Relaxed structures from a DFT study of the aqueous cleavage of the Si-H bond of Si(OSiH3)(SiH3)(OH)-H (a cluster model of silicon with oxygen) by OH⁻; 3 further explicit waters

They can include metastable forms and fragments. Learned potentials proposed many of the starting structures.

The reactants' complex (15 H, 6 O and 3 Si atoms, charge -1, singlet), relaxed in B3LYP-D4 in a continuum of water:
24
pbc="F F F"
O 0.27 -0.959 -0.059
Si 1.384 0.08 -0.559
Si 1.606 1.867 0.966
O 0.987 0.76 -2.031
Si -0.34 1.227 -2.881
H 2.711 -0.561 -0.802
O -0.7 -2.759 -1.766
O -2.064 0.12 0.633
O -1.177 -0.042 3.3
O 0.637 -1.983 2.365
H -0.329 -2.079 -1.133
H 1.997 1.39 2.322
H 0.319 2.605 1.109
H 2.635 2.859 0.536
H -1.216 2.092 -2.049
H -1.119 0.043 -3.323
H 0.116 1.985 -4.069
H -1.117 -2.233 -2.465
H -1.192 -0.275 0.334
H -2.076 1.012 0.255
H -1.579 0.122 2.418
H -0.52 -0.747 3.104
H 0.258 -2.875 2.371
H 0.51 -1.649 1.427

The products' complex (15 H, 6 O and 3 Si atoms, charge -1, singlet), relaxed in B3LYP-D4 in a continuum of water:
24
pbc="F F F"
O -1.202 -0.17 -0.171
Si -0.237 0.476 0.917
Si 2.001 0.412 0.192
O -0.597 2.066 1.244
Si -0.991 3.477 0.503
H 1.279 -2.099 -2.592
O -1.102 0.929 -2.585
O -1.061 -2.776 -0.377
O -0.1 -2.959 2.171
O -0.328 -0.223 2.421
H 0.703 -1.602 -2.64
H 2.165 1.031 -1.156
H 2.493 -0.991 0.08
H 2.939 1.124 1.108
H 0.007 3.812 -0.545
H -2.333 3.389 -0.124
H -1.001 4.549 1.527
H -0.18 1.205 -2.694
H -1.122 -1.766 -0.341
H -0.403 -2.958 -1.065
H 0.832 -3.224 2.154
H -0.398 -3.005 1.225
H -1.13 0.509 -1.673
H -0.232 -1.207 2.419

An intermediate (15 H, 6 O and 3 Si atoms, charge -1, singlet), relaxed in B3LYP-D4 in a continuum of water:
24
pbc="F F F"
O -1.401 1.217 1.348
Si -0.166 -0.014 0.973
Si 1.047 1.482 -0.383
O 1.155 -1.255 0.527
Si 2.321 -1.85 1.5
H 0.149 -0.234 2.421
O 1.094 -2.163 -2.036
O -2.672 2.564 -0.592
O -2.497 0.127 -1.991
O -1.332 -1.049 0.279
H -2.063 0.926 1.994
H 1.183 0.944 -1.769
H 0.501 2.865 -0.525
H 2.441 1.639 0.13
H 3.13 -0.77 2.132
H 3.238 -2.7 0.694
H 1.764 -2.685 2.601
H 0.883 -1.384 -2.572
H -2.188 2.106 0.152
H -2.065 3.255 -0.895
H -2.105 -0.353 -1.228
H -2.607 1.037 -1.641
H -0.941 -1.887 -0.011
H 1.132 -1.817 -1.109

An intermediate (15 H, 6 O and 3 Si atoms, charge -1, singlet), relaxed in B3LYP-D4 in a continuum of water:
24
pbc="F F F"
O 0.967 1.589 -0.28
Si -0.579 1.387 0.203
Si -1.814 3.306 -0.311
O -1.247 0.092 -0.574
Si -1.423 -0.764 -1.964
H 2.63 0.097 0.545
O 1.944 -1.896 -0.778
O 0.264 -2.927 1.109
O 1.186 -0.682 2.512
O -0.694 1.107 1.819
H 1.703 0.939 0.07
H -1.807 3.543 -1.78
H -1.248 4.511 0.354
H -3.23 3.161 0.122
H -1.436 -2.209 -1.637
H -2.71 -0.398 -2.606
H -0.314 -0.476 -2.906
H 2.263 -1.085 -0.269
H 0.839 -2.625 0.36
H -0.644 -2.784 0.801
H 1.831 -0.39 1.807
H 0.815 -1.516 2.141
H 2.744 -2.426 -0.922
H -0.041 0.445 2.184
